Relaxed point defects in CdIn2Se4 (Fd-3m)

Each is one defect in a periodic cell, named by the atoms that it adds and removes. Nearby atoms may have rearranged, and its site needn't be the most stable one. Unless it was free, the lattice is the bulk crystal's, which may come from another functional.

One Se vacancy (Cd8In16Se31, charge -2), relaxed in r2SCAN+rVV10:
55
Lattice="0 0 11.3841 0 -11.3841 0 11.3841 0 0" pbc="T T T"
Se 11.375 -8.448 0.015
In 5.67 -0.023 0
Se 8.455 -11.263 0.086
In 8.619 -8.506 0.086
Se 0.125 -2.92 0.081
In 2.897 -2.792 0.13
Se 2.923 -0.018 0.06
Cd 7.095 -4.305 1.508
Cd 2.323 -9.214 1.903
In 5.247 -8.781 2.661
In 2.544 -6.313 2.721
Se 11.251 -5.503 2.703
Se 5.898 -0.112 2.715
In 8.677 -11.333 2.828
Se 8.252 -8.661 2.776
Se 5.477 -5.913 2.83
Se 2.738 -3.152 2.8
In 0.073 -2.742 2.836
Se 0.066 -11.353 2.888
Se 8.691 -2.7 2.925
Cd 9.913 -7.194 4.198
Cd 4.167 -1.443 4.172
Se 5.523 -8.475 5.523
In 5.651 -5.681 5.488
In 0.063 -11.348 5.601
Se 2.896 -5.849 5.555
Se 11.314 -2.725 5.602
Se 8.679 -0.073 5.595
Se 8.408 -5.598 5.724
Se 5.777 -2.933 5.74
In 8.552 -2.829 5.661
Se 2.793 -11.223 5.808
Se 0.16 -8.605 5.788
In 2.901 -8.483 6.037
Cd 7.078 -9.956 7.09
Cd 1.458 -4.298 7.122
Se 5.755 -5.603 8.29
Se 0.102 -11.279 8.404
Se 8.425 -2.951 8.399
In 8.486 -5.719 8.47
In 5.653 -2.868 8.485
Se 2.71 -8.656 8.636
In 11.339 -8.55 8.621
Se 11.234 -5.804 8.6
Se 5.577 -0.124 8.629
Se 8.634 -8.46 8.655
Se 2.915 -2.726 8.698
In 2.823 -0.025 8.668
Cd 4.332 -7.014 9.977
Cd 9.96 -1.413 9.954
Se 8.595 -5.76 11.229
Se 5.629 -2.774 11.248
Se 5.88 -8.653 11.317
In 11.339 -5.698 11.36
Se 2.699 -5.545 11.377

One In vacancy (Cd8In15Se32, charge -3), loosely relaxed in r2SCAN+rVV10:
55
Lattice="0 0 11.3841 0 -11.3841 0 11.3841 0 0" pbc="T T T"
In 8.516 -8.519 0.002
In 5.694 0 -0.001
Se 8.448 -11.278 0.102
Se 2.735 -5.587 0.149
Se 0.101 -2.934 0.091
Se 5.792 -8.643 0.164
Cd 7.014 -4.373 1.351
Cd 1.482 -9.924 1.455
Se 5.794 -11.218 2.739
Se 0.152 -5.58 2.731
Se 8.52 -8.616 2.766
Se 2.756 -2.858 2.751
In 8.518 -11.38 2.86
In 2.951 -5.618 2.948
In -0.001 -2.85 2.851
Se 8.627 -2.753 2.853
Se 11.282 -0.089 2.931
Se 2.978 -8.406 2.976
In 5.77 -8.403 2.977
Se 5.625 -5.727 3.024
Cd 10.023 -7.006 4.377
Cd 4.369 -1.355 4.368
Se 3.015 -5.757 5.622
In 8.434 -2.951 5.611
Se 11.233 -2.735 5.581
Se 8.65 -0.15 5.584
Se 5.626 -8.356 5.654
Se 5.759 -3.025 5.725
In 0.001 -0.002 5.69
Se 2.736 -11.23 5.796
Se 0.152 -8.653 5.8
In 2.953 -8.43 5.767
Se 8.372 -5.625 5.754
Cd 7.014 -10.03 7.009
Cd 1.364 -4.381 7.002
Se 0.101 -11.292 8.445
In 8.432 -5.767 8.426
Se 5.757 -5.657 8.352
In 5.612 -2.98 8.402
Se 8.406 -2.977 8.4
Se 2.758 -8.63 8.523
In 0 -8.531 8.53
In 2.866 -0.003 8.518
Se 8.628 -8.525 8.627
Se 11.23 -5.802 8.648
Se 2.865 -2.767 8.613
Se 5.589 -0.166 8.641
Cd 9.902 -1.46 9.92
Cd 4.372 -7.011 10.025
Se 8.651 -5.798 11.229
Se 5.589 -2.741 11.215
Se 11.281 -8.447 11.29
Se 2.941 -0.106 11.276
In 0 -5.691 11.383
In 2.866 -2.865 11.377

One In vacancy (Cd8In15Se32, charge -2, atomic moments summing to 0.6 μB), relaxed in r2SCAN+rVV10:
55
Lattice="0 0 11.3841 0 -11.3841 0 11.3841 0 0" pbc="T T T"
In 2.858 -2.85 -0.001
Se 8.448 -11.287 0.094
Se 2.735 -5.584 0.137
Se 0.097 -2.943 0.089
Se 5.801 -8.643 0.158
Cd 7.023 -4.352 1.355
Cd 1.484 -9.913 1.467
Se 5.8 -11.224 2.737
Se 8.517 -8.627 2.754
Se 0.166 -5.583 2.756
Se 2.754 -2.868 2.752
In 0 -2.847 2.845
In 8.527 -0.003 2.848
In 2.97 -5.612 2.913
Se 8.63 -2.756 2.865
Se 11.288 -0.091 2.942
Se 2.984 -8.389 2.993
In 5.772 -8.425 2.957
Se 5.649 -5.74 3.022
Cd 4.361 -1.358 4.35
Cd 9.997 -7.028 4.352
Se 5.648 -8.358 5.641
Se 3.051 -5.752 5.628
In 8.414 -2.917 5.609
Se 11.219 -2.758 5.58
Se 8.65 -0.141 5.582
In 0.001 -11.383 5.691
Se 8.334 -5.632 5.749
Se 5.735 -3.025 5.738
Se 2.737 -11.243 5.796
Se 0.165 -8.624 5.798
In 2.97 -8.467 5.771
Cd 7.024 -10.026 7.027
Cd 1.388 -4.355 7.025
Se 0.097 -11.291 8.439
Se 5.735 -5.643 8.356
In 5.613 -2.957 8.422
Se 8.401 -2.995 8.386
In 2.858 -11.382 8.53
Se 2.754 -8.629 8.515
In 0 -8.535 8.533
In 8.414 -5.773 8.463
Se 8.63 -8.516 8.626
Se 11.219 -5.801 8.622
Se 2.868 -2.757 8.624
Se 5.584 -0.159 8.639
Cd 9.9 -1.47 9.911
Cd 4.362 -7.031 10.023
Se 8.648 -5.799 11.24
Se 5.584 -2.741 11.222
Se 11.288 -8.44 11.289
Se 2.937 -0.095 11.285
In 8.526 -8.533 11.38
In -0.001 -5.691 11.381
In 5.692 0 11.381

One interstitial Se atom (Cd8In16Se33, charge -2), relaxed in r2SCAN+rVV10:
57
Lattice="0 0 11.3841 0 -11.3841 0 11.3841 0 0" pbc="T T T"
Se 3.023 -11.325 0.013
In 5.838 -11.252 0.013
Se 6.095 -8.497 0.014
In 8.767 -8.451 0.018
Se 2.878 -5.325 0.043
In 2.931 -2.64 0.062
Se 8.599 -11.222 0.183
Se 0.145 -2.786 0.188
Cd 0.349 -11.022 0.471
Cd 7.158 -4.22 1.352
Se 3.386 -8.03 1.999
Se 5.877 -11.149 2.798
Se 8.623 -8.575 2.812
In 5.937 -8.358 2.804
Se 0.211 -5.546 2.784
In 2.986 -5.495 2.812
Se 2.797 -2.799 2.831
In 8.575 -11.366 2.976
Se 5.734 -5.617 3.003
In 0.008 -2.843 3
Se 8.636 -2.746 2.967
Se 11.263 -0.156 3.102
Se 2.135 -9.475 3.259
Cd 10.137 -7.012 4.403
Cd 4.346 -1.212 4.353
Se 5.529 -8.428 5.523
Se 2.931 -5.887 5.515
In 2.786 -8.652 5.713
In 8.47 -2.882 5.685
Se 11.234 -2.821 5.723
Se 8.555 -0.136 5.69
In 5.652 -5.691 5.755
Se 8.421 -5.604 5.825
Se 5.741 -2.925 5.823
In 11.33 -0.054 5.914
Se 0.047 -8.638 5.997
Se 2.755 0 6.047
Cd 7.079 -9.868 7.094
Cd 1.526 -4.311 7.094
Se 8.4 -2.96 8.435
Se 2.819 -8.567 8.491
Se 5.799 -5.549 8.473
Se 0.108 -11.236 8.65
Se 8.681 -8.413 8.635
In 8.546 -5.7 8.55
Se 11.306 -5.706 8.624
In 5.656 -2.79 8.559
Se 5.641 -0.042 8.642
In 2.911 -11.321 8.711
In 0.068 -8.432 8.665
Se 2.933 -2.7 8.69
Cd 9.876 -1.496 9.954
Cd 4.33 -7.056 10.067
Se 8.704 -5.721 11.274
Se 5.661 -2.64 11.301
Se 0.072 -8.349 11.369
In 0.099 -5.533 11.375

One interstitial Se atom (Cd8In16Se33, charge -1, atomic moments summing to 0.6 μB), relaxed in r2SCAN+rVV10:
57
Lattice="0 0 11.3841 0 -11.3841 0 11.3841 0 0" pbc="T T T"
Se 3.015 -11.341 0.006
In 5.855 -11.269 0.015
Se 6.071 -8.534 0.007
In 8.744 -8.454 0.012
In 0.106 -5.525 0.002
Se 2.853 -5.341 0.032
In 2.93 -2.654 0.053
Se 8.612 -11.226 0.182
Se 0.144 -2.781 0.189
Cd 0.398 -10.977 0.525
Cd 7.181 -4.203 1.362
Se 3.365 -8.031 1.992
Se 5.859 -11.153 2.778
Se 8.597 -8.591 2.794
In 5.913 -8.357 2.8
Se 0.207 -5.553 2.771
In 2.99 -5.503 2.823
Se 2.78 -2.812 2.812
In 8.559 -11.371 2.977
Se 5.738 -5.622 2.996
In 11.382 -2.85 2.993
Se 8.634 -2.739 2.981
Se 11.246 -0.164 3.089
Se 2.136 -9.459 3.285
Cd 4.313 -1.24 4.324
Cd 10.104 -7.048 4.366
Se 5.538 -8.421 5.523
Se 2.947 -5.868 5.53
In 2.796 -8.625 5.731
In 5.677 -5.685 5.748
In 8.477 -2.868 5.692
Se 11.248 -2.779 5.721
Se 8.602 -0.116 5.702
Se 8.439 -5.596 5.823
Se 5.749 -2.919 5.821
In 11.353 -0.036 5.924
Se 2.742 -11.381 6.035
Se 0.043 -8.646 5.995
Cd 7.091 -9.862 7.108
Cd 1.525 -4.292 7.106
Se 8.398 -2.962 8.433
Se 2.804 -8.583 8.492
Se 5.806 -5.547 8.467
Se 8.677 -8.402 8.642
In 8.554 -5.694 8.555
In 5.656 -2.792 8.554
In 2.91 -11.333 8.703
Se 0.115 -11.236 8.655
In 0.052 -8.44 8.662
Se 11.319 -5.708 8.66
Se 2.938 -2.7 8.692
Se 5.652 -0.042 8.669
Cd 9.877 -1.504 9.942
Cd 4.317 -7.068 10.041
Se 8.735 -5.715 11.287
Se 5.668 -2.631 11.298
Se 0.048 -8.361 11.361

One interstitial In atom (Cd8In17Se32, charge +3), loosely relaxed in r2SCAN+rVV10:
57
Lattice="0 0 11.3841 0 -11.3841 0 11.3841 0 0" pbc="T T T"
In 5.73 -0.015 0.038
Se 5.783 -8.674 0.072
Se 8.454 -11.301 0.163
Se 2.737 -5.537 0.164
Se 11.115 -2.974 0.168
Cd 1.448 -9.979 1.397
Cd 7.803 -4.25 1.402
In 4.614 -4.22 1.488
Se 8.434 -8.602 2.697
Se 11.106 -5.525 2.708
Se 2.721 -2.946 2.729
Se 5.793 -11.285 2.753
In 5.684 -8.582 2.774
In 8.568 -11.239 2.94
Se 2.953 -8.425 2.929
Se 6.033 -5.788 2.881
In 11.165 -2.769 2.932
In 2.236 -5.897 2.989
Se 11.326 -0.079 2.972
Se 8.533 -2.565 3.127
Cd 4.261 -1.371 4.31
Cd 9.871 -7.24 4.409
Se 5.622 -8.384 5.513
Se 2.982 -5.765 5.512
Se 11.322 -2.719 5.619
In 0.053 -11.355 5.721
In 2.928 -8.534 5.725
In 5.727 -5.651 5.668
Se 8.687 -0.035 5.656
Se 2.781 -11.256 5.823
Se 0.188 -8.621 5.792
Se 8.451 -5.524 5.774
Se 5.785 -2.936 5.788
In 8.56 -2.749 5.841
Cd 7.044 -9.963 7.111
Cd 1.465 -4.288 7.093
Se 2.783 -8.627 8.446
In 8.549 -5.775 8.41
Se 5.773 -5.619 8.395
In 2.927 -11.352 8.542
Se 0.187 -11.278 8.453
In 0.044 -8.544 8.527
Se 8.423 -2.993 8.477
In 5.673 -2.917 8.492
Se 8.68 -8.495 8.579
Se 11.327 -5.798 8.623
Se 2.947 -2.765 8.674
Se 5.622 -0.178 8.689
Cd 9.871 -1.284 9.828
Cd 4.276 -7.112 9.966
Se 8.56 -5.963 11.105
In 2.254 -2.678 11.217
In 8.557 -8.663 11.3
Se 11.326 -8.437 11.272
In 11.183 -5.74 11.313
Se 6.003 -2.804 11.29
Se 2.985 -0.151 11.307

One interstitial In atom (Cd8In17Se32, charge +1), relaxed in r2SCAN+rVV10:
57
Lattice="0 0 11.3841 0 -11.3841 0 11.3841 0 0" pbc="T T T"
Se 5.793 -8.678 0.045
Se 8.399 -11.367 0.089
Se 2.778 -5.589 0.102
Se 0.072 -2.993 0.079
Cd 7.404 -4.479 1.201
Cd 1.394 -9.973 1.44
Se 5.74 -11.295 2.736
Se 8.406 -8.648 2.693
Se 0.074 -5.605 2.7
In 8.535 -11.353 2.828
In 5.642 -8.556 2.78
In 2.793 -5.699 2.837
Se 2.715 -2.896 2.79
In 5.583 -2.887 2.777
In 11.34 -2.862 2.818
Se 2.905 -8.433 2.941
Se 5.615 -5.816 2.872
Se 8.612 -2.782 2.905
Se 11.247 -0.113 2.945
Cd 9.959 -7.155 4.203
Cd 4.18 -1.123 4.579
Se 5.541 -8.489 5.545
Se 2.947 -5.76 5.559
Se 11.248 -2.747 5.571
Se 8.538 -0.136 5.557
In 11.233 -11.38 5.699
In 2.785 -8.468 5.693
In 5.682 -5.791 5.676
Se 8.405 -5.605 5.708
In 8.538 -2.868 5.715
Se 0.044 -8.638 5.78
Se 5.744 -2.959 5.773
Se 2.56 -11.174 5.898
Cd 7.054 -9.949 7.122
Cd 1.387 -4.251 7.103
Se 0.045 -11.297 8.438
Se 2.718 -8.635 8.438
In 8.556 -5.745 8.411
Se 5.795 -5.644 8.394
Se 8.409 -2.997 8.423
In 11.373 -8.561 8.515
In 5.646 -2.905 8.504
In 2.788 -11.38 8.603
Se 8.638 -8.486 8.589
Se 11.296 -5.828 8.585
Se 2.908 -2.749 8.634
Se 5.543 -0.144 8.585
Cd 4.268 -7.142 9.928
Cd 9.953 -1.483 9.919
Se 8.752 -5.96 11.118
Se 11.295 -8.495 11.248
In 8.553 -8.666 11.329
In 0.076 -5.752 11.331
Se 5.615 -2.819 11.251
Se 2.946 -0.136 11.311
In 5.678 -0.011 11.286
In 2.788 -2.859 11.365

Se in place of one Cd atom (Cd7In16Se33, charge +1, atomic moments summing to 0.7 μB), loosely relaxed in r2SCAN+rVV10:
56
Lattice="0 0 11.3841 0 -11.3841 0 11.3841 0 0" pbc="T T T"
In 5.798 -11.364 0.02
In 2.805 -2.952 0.042
Se 8.476 -11.299 0.084
Se 5.837 -8.637 0.125
Se 2.734 -5.649 0.098
Se 0.092 -2.99 0.105
Cd 7.08 -4.27 1.397
Se 1.808 -9.955 1.534
Se 5.826 -11.253 2.745
Se 8.566 -8.662 2.719
Se 0.121 -5.635 2.72
In 2.849 -5.608 2.828
Se 2.716 -2.908 2.755
In 8.534 -0.056 2.844
Se 3.128 -8.458 2.893
In 5.929 -8.494 2.879
In 11.319 -2.912 2.854
Se 11.221 -0.199 2.916
Se 5.578 -5.788 2.959
Se 8.588 -2.793 2.967
Cd 9.957 -7.068 4.315
Cd 4.312 -1.413 4.252
Se 5.578 -8.423 5.588
Se 2.918 -5.813 5.563
Se 11.263 -2.768 5.595
Se 8.605 -0.113 5.599
In 11.35 -0.028 5.638
Se 2.733 -11.276 5.722
Se 0.123 -8.66 5.749
In 5.661 -5.669 5.714
In 8.513 -2.843 5.721
In 2.851 -8.546 5.758
Se 8.398 -5.58 5.802
Se 5.758 -2.936 5.826
Cd 7.077 -9.981 7.113
Cd 1.421 -4.249 7.132
Se 0.093 -11.277 8.391
In 2.809 -11.33 8.42
Se 5.758 -5.557 8.446
Se 2.722 -8.618 8.46
In 11.325 -8.527 8.48
In 8.513 -5.662 8.539
Se 8.399 -2.925 8.457
Se 8.592 -8.416 8.586
Se 11.262 -5.786 8.611
In 5.659 -2.818 8.565
Se 2.902 -2.666 8.708
Se 5.521 -0.071 8.685
Cd 9.998 -1.435 9.945
Cd 4.312 -7.132 9.972
Se 11.243 -8.468 11.193
In 8.552 -8.541 11.321
Se 8.607 -5.785 11.269
Se 5.521 -2.697 11.311
Se 2.93 -11.374 11.377
In 11.352 -5.749 11.351

Cd in place of one Se atom (Cd9In16Se31, charge +4), relaxed in r2SCAN+rVV10:
56
Lattice="0 0 11.3841 0 -11.3841 0 11.3841 0 0" pbc="T T T"
Se 0.07 -8.475 0.008
In 8.565 -8.512 0.015
Se 8.507 -11.232 0.124
In 11.326 -5.57 0.053
Se 0.121 -2.837 0.122
In 5.761 -0.04 0.061
Cd 2.746 -8.734 0.156
Se 2.73 -5.695 0.227
Se 5.535 -8.623 0.273
Cd 0.268 -11.143 0.422
Cd 7.094 -4.29 1.461
Se 8.652 -8.625 2.724
Se 2.753 -2.726 2.727
Se 5.861 -11.2 2.764
Se 0.181 -5.523 2.757
Se 5.515 -5.853 2.943
In 11.356 -2.768 2.92
In 8.606 -0.042 2.921
In 6.065 -8.504 2.971
In 2.874 -5.307 2.958
Se 8.626 -2.764 2.957
Se 11.307 -0.06 2.995
Cd 10.076 -7.029 4.343
Cd 4.334 -1.303 4.332
Se 5.554 -8.422 5.594
Se 2.948 -5.847 5.577
In 5.721 -5.636 5.649
Se 11.302 -2.701 5.647
Se 8.674 -0.082 5.647
In 8.549 -2.84 5.684
In 0.005 -11.372 5.826
Se 8.461 -5.586 5.79
Se 5.802 -2.91 5.786
Se 2.756 -11.206 5.855
Se 0.179 -8.629 5.859
In 2.884 -8.512 6.007
Cd 7.13 -9.959 7.139
Cd 1.423 -4.277 7.12
Se 5.896 -5.498 8.356
Se 8.431 -2.972 8.41
In 8.607 -5.693 8.524
In 5.718 -2.773 8.526
Se 0.157 -11.228 8.572
In 0.012 -8.487 8.611
In 2.896 -0.045 8.597
Se 2.816 -8.583 8.651
Se 8.646 -8.431 8.71
Se 11.323 -5.774 8.732
Se 2.974 -2.775 8.666
Se 5.611 -0.05 8.733
Cd 4.467 -6.826 9.915
Cd 9.87 -1.462 9.856
Se 8.629 -5.818 11.307
Se 5.59 -2.75 11.299
In 2.882 -2.909 11.364
Se 2.907 -0.043 11.355

Cd in place of one Se atom (Cd9In16Se31, charge -2), loosely relaxed in r2SCAN+rVV10:
56
Lattice="0 0 11.3841 0 -11.3841 0 11.3841 0 0" pbc="T T T"
Se 8.335 -11.258 0.046
In 11.367 -5.808 0.043
In 5.56 -0.009 0.047
Se 0.1 -3.026 0.056
Cd 1.436 -9.947 1.35
Cd 7.223 -4.142 1.444
Cd 3.318 -8.128 1.636
Se 5.793 -11.343 2.744
Se 8.399 -8.647 2.745
Se 0.035 -5.583 2.734
In 8.539 -11.355 2.773
Se 2.754 -3.07 2.752
In 0.046 -2.85 2.784
Se 8.722 -2.659 2.949
Se 11.313 -0.081 2.882
Se 5.819 -5.601 3.044
In 5.699 -8.469 3.068
In 2.896 -5.808 3.077
Cd 9.934 -7.126 4.214
Cd 4.261 -1.489 4.182
Se 8.681 -0.03 5.548
In 0.056 -11.332 5.601
Se 11.335 -2.698 5.553
Se 2.794 -11.214 5.729
In 5.793 -5.555 5.681
In 8.592 -2.765 5.685
Se 0.17 -8.595 5.757
Se 5.55 -8.362 5.814
Se 3.009 -5.787 5.828
Se 8.534 -5.524 5.785
Se 5.839 -2.826 5.817
In 2.886 -8.466 6.065
Cd 7.089 -10.04 7.117
Cd 1.316 -4.255 7.145
Se 0.065 -11.334 8.365
Se 5.905 -5.488 8.387
Se 8.512 -2.889 8.414
In 8.626 -5.638 8.508
In 5.754 -2.778 8.548
In 2.797 -0.155 8.516
In 11.245 -8.617 8.558
Se 8.562 -8.412 8.552
Se 2.965 -2.827 8.583
Se 2.615 -8.777 8.65
Se 11.297 -5.855 8.661
Se 5.545 -0.089 8.667
Cd 4.324 -7.069 9.644
Cd 9.969 -1.401 10.033
Se 8.616 -5.734 11.248
Se 5.641 -8.62 11.318
In 8.356 -8.473 11.327
Se 11.054 -8.527 11.297
Se 2.726 -5.713 11.266
Se 5.631 -2.757 11.269
Se 2.852 -0.318 11.271
In 2.882 -3.015 11.353

Cd in place of one Se atom (Cd9In16Se31, charge -4), relaxed in r2SCAN+rVV10:
56
Lattice="0 0 11.3841 0 -11.3841 0 11.3841 0 0" pbc="T T T"
In 5.508 -11.286 0.099
Se 8.303 -11.299 0.084
Se 5.704 -8.566 0.069
In 0.024 -5.814 0.057
Se 0.055 -3.011 0.08
Cd 1.396 -9.99 1.39
Cd 7.191 -4.184 1.355
Se 8.454 -8.685 2.701
Cd 3.129 -8.622 2.742
Se 2.694 -3.059 2.662
Se 5.71 -11.316 2.817
Se 0.007 -5.616 2.758
In 11.363 -2.902 2.835
In 8.423 -0.068 2.831
In 2.978 -5.836 2.854
Se 11.181 -0.154 2.859
Se 8.653 -2.749 2.964
In 5.828 -8.278 3.11
Se 5.834 -5.499 3.107
Cd 4.252 -1.631 4.179
Cd 9.838 -7.112 4.26
In 2.948 -8.51 5.529
In 0.023 -11.327 5.569
Se 11.288 -2.73 5.595
Se 8.655 -0.096 5.587
Se 3.029 -5.645 5.723
In 8.589 -2.822 5.739
Se 2.707 -0.145 5.743
Se 11.372 -8.625 5.771
In 5.697 -5.552 5.834
Se 5.811 -8.278 5.886
Se 8.46 -5.534 5.853
Se 5.855 -2.828 5.897
Cd 1.414 -4.243 7.146
Cd 7.192 -10.021 7.187
Se 2.686 -8.71 8.313
Se 0.056 -11.301 8.371
In 2.812 -0.054 8.444
In 11.353 -8.55 8.484
Se 8.49 -2.886 8.495
Se 8.645 -8.418 8.637
In 8.585 -5.642 8.566
Se 5.852 -5.481 8.555
Se 2.962 -2.747 8.625
In 5.744 -2.747 8.628
Se 11.283 -5.787 8.655
Se 5.577 -0.043 8.699
Cd 4.253 -7.209 9.745
Cd 9.991 -1.345 10.036
Se 11.174 -8.524 11.23
Se 2.707 -5.634 11.224
Se 2.821 -0.195 11.183
In 8.415 -8.55 11.321
Se 8.654 -5.793 11.292
In 2.806 -2.933 11.314
Se 5.573 -2.68 11.333

Cd in place of one Se atom (Cd9In16Se31, charge +3, atomic moments summing to 0.5 μB), relaxed in r2SCAN+rVV10:
56
Lattice="0 0 11.3841 0 -11.3841 0 11.3841 0 0" pbc="T T T"
In 2.857 -2.776 0
Se 8.431 -11.25 0.108
Se 0.128 -2.942 0.114
Se 5.695 -8.605 0.172
Se 2.776 -5.664 0.165
Cd 3.099 -8.269 1.074
Cd 1.097 -10.307 1.249
Cd 7.079 -4.319 1.405
Se 5.771 -11.189 2.721
Se 8.647 -8.653 2.734
Se 0.196 -5.616 2.723
Se 2.723 -2.73 2.752
In 8.495 -0.074 2.847
Se 5.503 -5.874 2.927
In 11.304 -2.886 2.853
In 6.07 -8.52 2.954
In 2.863 -5.303 2.958
Se 8.579 -2.8 2.954
Se 11.207 -0.167 3.018
Cd 10.038 -7.032 4.346
Cd 4.351 -1.332 4.347
Se 5.534 -8.442 5.573
Se 2.942 -5.858 5.571
Se 11.276 -2.757 5.587
Se 8.623 -0.11 5.583
In 5.705 -5.675 5.669
In 8.535 -2.848 5.713
Se 2.73 -11.218 5.775
Se 0.167 -8.656 5.777
Se 8.432 -5.588 5.788
Se 5.791 -2.951 5.786
In 11.352 -0.028 5.766
In 2.87 -8.522 6.023
Cd 7.116 -9.988 7.104
Cd 1.403 -4.283 7.095
Se 5.856 -5.536 8.375
Se 8.442 -2.945 8.449
Se 0.103 -11.279 8.461
In 11.319 -8.549 8.497
In 8.583 -5.672 8.535
In 5.708 -2.81 8.536
In 2.834 -0.078 8.495
Se 2.728 -8.655 8.62
Se 8.592 -8.429 8.649
Se 11.3 -5.818 8.646
Se 2.954 -2.804 8.644
Se 5.565 -0.086 8.643
Cd 4.37 -6.987 9.818
Cd 9.939 -1.428 9.965
Se 2.963 -0.083 11.248
Se 11.328 -8.422 11.256
Se 8.638 -5.821 11.289
Se 5.573 -2.747 11.292
In 8.628 -8.537 11.379
In 11.37 -5.638 11.36
In 5.726 -0.006 11.359

Cd in place of one Se atom (Cd9In16Se31, charge -1, atomic moments summing to 0.6 μB), relaxed in r2SCAN+rVV10:
56
Lattice="0 0 11.3841 0 -11.3841 0 11.3841 0 0" pbc="T T T"
Se 5.698 -8.606 0.008
In 11.365 -5.801 0.002
Se 0.113 -3.021 0.039
In 2.902 -3.013 0.012
In 5.575 -0.012 0.05
Se 8.343 -11.269 0.056
Cd 1.511 -9.972 1.417
Cd 7.237 -4.215 1.427
Cd 3.223 -7.982 1.672
Se 8.486 -8.651 2.718
Se 11.348 -5.557 2.702
In 8.517 -11.368 2.783
Se 5.76 -11.252 2.75
Se 2.74 -3.056 2.777
In 0.015 -2.843 2.761
In 5.843 -8.412 2.949
Se 8.682 -2.664 2.946
Se 11.299 -0.096 2.885
Se 5.779 -5.653 3.019
In 2.776 -5.764 3.21
Cd 4.255 -1.45 4.195
Cd 9.941 -7.095 4.267
Se 11.309 -2.716 5.538
Se 8.676 -0.034 5.54
In 0.057 -11.361 5.601
Se 2.787 -11.226 5.741
Se 0.184 -8.613 5.734
Se 5.533 -8.389 5.673
In 5.779 -5.583 5.671
In 8.569 -2.764 5.689
Se 8.508 -5.523 5.8
Se 5.826 -2.847 5.806
Se 3.015 -5.791 5.917
In 2.884 -8.482 6.056
Cd 7.061 -10.032 7.08
Cd 1.308 -4.217 7.168
Se 0.068 -11.33 8.366
Se 5.899 -5.512 8.384
Se 8.487 -2.893 8.419
In 11.272 -8.616 8.53
Se 8.573 -8.433 8.526
In 8.609 -5.647 8.511
In 5.747 -2.78 8.549
In 2.796 -0.152 8.529
Se 2.655 -8.782 8.65
Se 11.282 -5.858 8.634
Se 2.971 -2.822 8.614
Se 5.546 -0.079 8.671
Cd 4.33 -7.069 9.709
Cd 9.966 -1.397 10.025
Se 8.623 -5.782 11.232
In 8.436 -8.52 11.282
Se 11.132 -8.545 11.256
Se 2.705 -5.704 11.264
Se 5.639 -2.773 11.281
Se 2.876 -0.31 11.271

Cd in place of one Se atom (Cd9In16Se31, charge -3, atomic moments summing to 0.6 μB), loosely relaxed in r2SCAN+rVV10:
56
Lattice="0 0 11.3841 0 -11.3841 0 11.3841 0 0" pbc="T T T"
In 5.521 -11.3 0.082
Se 8.318 -11.302 0.081
Se 5.715 -8.582 0.061
In 0.02 -5.809 0.051
Se 0.064 -3.02 0.079
Cd 1.382 -10.006 1.378
Cd 7.161 -4.196 1.364
Cd 3.159 -8.654 2.705
Se 8.469 -8.681 2.702
Se 2.702 -3.045 2.685
Se 5.727 -11.331 2.799
Se 0.054 -5.626 2.761
In 11.372 -2.894 2.827
In 8.43 -0.077 2.826
In 2.938 -5.802 2.928
Se 11.176 -0.155 2.863
Se 8.655 -2.776 2.969
In 5.849 -8.308 3.077
Se 5.748 -5.521 3.082
Cd 4.251 -1.59 4.202
Cd 9.873 -7.113 4.261
In 0.019 -11.334 5.574
In 2.914 -8.445 5.568
Se 11.292 -2.72 5.582
Se 8.645 -0.091 5.583
Se 3.007 -5.639 5.737
In 8.578 -2.817 5.728
Se 2.736 -0.002 5.716
Se 0.04 -8.622 5.76
In 5.707 -5.565 5.819
Se 8.473 -5.537 5.847
Se 5.731 -8.299 5.86
Se 5.845 -2.843 5.888
Cd 7.16 -10.011 7.174
Cd 1.377 -4.228 7.157
Se 2.694 -8.689 8.333
Se 0.065 -11.303 8.363
In 2.817 -0.049 8.447
In 11.363 -8.557 8.493
Se 5.845 -5.489 8.539
Se 8.494 -2.904 8.476
Se 8.647 -8.411 8.607
In 8.579 -5.651 8.569
Se 2.957 -2.757 8.617
In 5.744 -2.757 8.616
Se 11.292 -5.801 8.665
Se 5.574 -0.055 8.69
Cd 4.256 -7.182 9.785
Cd 9.991 -1.358 10.024
Se 11.171 -8.521 11.231
Se 2.825 -0.203 11.177
In 8.422 -8.555 11.306
Se 8.646 -5.798 11.294
In 2.814 -2.934 11.323
Se 5.572 -2.688 11.32
Se 2.739 -5.665 11.375

Cd in place of one In atom (Cd9In15Se32, charge -1), relaxed in r2SCAN+rVV10:
56
Lattice="0 0 11.3841 0 -11.3841 0 11.3841 0 0" pbc="T T T"
Se 8.438 -11.274 0.103
Se 5.792 -8.652 0.107
Se 2.73 -5.587 0.105
Se 0.104 -2.941 0.099
Cd 1.429 -9.966 1.413
Cd 7.095 -4.299 1.397
Se 5.794 -11.271 2.731
Se 8.453 -8.634 2.746
Se 0.107 -5.588 2.728
Se 2.745 -2.926 2.744
In 8.533 -11.382 2.847
In 11.382 -2.848 2.846
In 5.697 -8.516 2.862
Se 2.94 -8.441 2.938
Se 5.576 -5.8 2.904
In 2.862 -5.683 2.858
Se 8.633 -2.747 2.923
Se 11.28 -0.101 2.939
Cd 9.97 -7.085 4.295
Cd 4.285 -1.399 4.293
Se 5.576 -8.479 5.579
Se 2.899 -5.808 5.572
Se 11.271 -2.734 5.586
Se 8.647 -0.111 5.584
In 2.861 -8.523 5.695
Cd 5.679 -5.693 5.695
In 8.515 -2.864 5.677
In 11.38 -0.002 5.69
Se 2.728 -11.275 5.793
Se 0.107 -8.653 5.791
Se 8.47 -5.579 5.8
Se 5.8 -2.905 5.796
Cd 7.096 -9.981 7.084
Cd 1.412 -4.294 7.084
Se 0.104 -11.281 8.439
Se 8.441 -2.942 8.436
Se 2.745 -8.637 8.452
In 11.382 -8.535 8.532
In 8.521 -5.7 8.513
Se 5.803 -5.584 8.478
In 5.683 -2.866 8.514
In 2.852 0 8.531
Se 8.634 -8.456 8.632
Se 11.273 -5.794 8.646
Se 2.928 -2.748 8.631
Se 5.59 -0.111 8.648
Cd 4.284 -7.089 9.98
Cd 9.95 -1.417 9.962
Se 11.278 -8.441 11.277
Se 8.65 -5.794 11.268
Se 5.59 -2.734 11.269
Se 2.943 -0.107 11.274
In 8.531 -8.531 11.381
In 11.381 -5.691 11.38
In 2.851 -2.85 11.381
In 5.691 -0.001 11.382
